Tetragonal YLuPSbO8 from first principles

YLuPSbO8 was derived from Y2VAsO8 (I-4m2; itself a constructed crystal) by replacing 50% of the Y by Lu in an ordered pattern, then replacing V by P, then replacing As by Sb.

We optimised the atoms and lattice with plane-wave r2SCAN in our DFT code, keeping the symmetry. We then ran the hybrid HSE06 (VASP) on the result. For comparison we relaxed it with PBEsol (our DFT code).

Computing times, on virtual CPUs of a shared AMD EPYC server
Method | k-points | One run
r2SCAN (our DFT code) | 5×5×5 | 59 s on 1 CPU
PBEsol (our DFT code) | 5×5×5 | 46 s on 1 CPU
TASK (VASP) | 5×5×5 | not given
HSE06 (VASP) | 3×3×3 | not given
HISS (our DFT code) | 3×3×3 | 70 s on 1 CPU
HSE06+BSE (VASP) | 5×5×5 | not given
One run is the wall time to compute the 12-atom cell from scratch, at fixed geometry with those k-points, plus any analysis of its bands, orbitals and charges, which differs between methods. The time of a method with +BSE in its name includes its semilocal bands and screening, but not the run whose gap it borrows.

Spin-orbit coupling is left out of the properties listed below, though the crystal holds Sb. The formation energy's elemental references include orthorhombic P.

data_YLuPSbO8
_symmetry_space_group_name_H-M 'I-4m2'
_symmetry_Int_Tables_number 119
_cell_length_a 7.036
_cell_length_b 7.036
_cell_length_c 6.356
_cell_angle_alpha 90
_cell_angle_beta 90
_cell_angle_gamma 90
loop_
_atom_site_label
_atom_site_fract_x
_atom_site_fract_y
_atom_site_fract_z
O1 0.1713 0 0.3465
O2 0 0.3063 0.0511
P1 0 0 0.5
Sb1 0 0.5 0.25
Lu1 0 0 0
Y1 0.5 0 0.25

Y has 8 O at 2.35 to 2.39 Å; Lu has 8 O at 2.18 to 2.51 Å; Sb has 4 O at 1.86 Å.

At 0 K, r2SCAN finds no imaginary vibration at the zone centre.

Band gap (eV): r2SCAN gives 3.57, HSE06 gives 4.78, PBEsol gives 2.83
Formation energy (eV/atom): r2SCAN gives −2.840, PBEsol gives −2.657
Volume per atom (Å³): r2SCAN gives 13.11, PBEsol gives 13.03
Mean static permittivity: r2SCAN gives 13.2, PBEsol gives 14.3
Bulk modulus (GPa): PBEsol gives 141
Harmonic-mean electron mass (m_e): r2SCAN gives 0.615, PBEsol gives 0.578

In r2SCAN the gap is direct; the valence edge is mainly O p. TASK in the program VASP disagrees on the harmonic-mean electron mass, giving 0.792 m_e.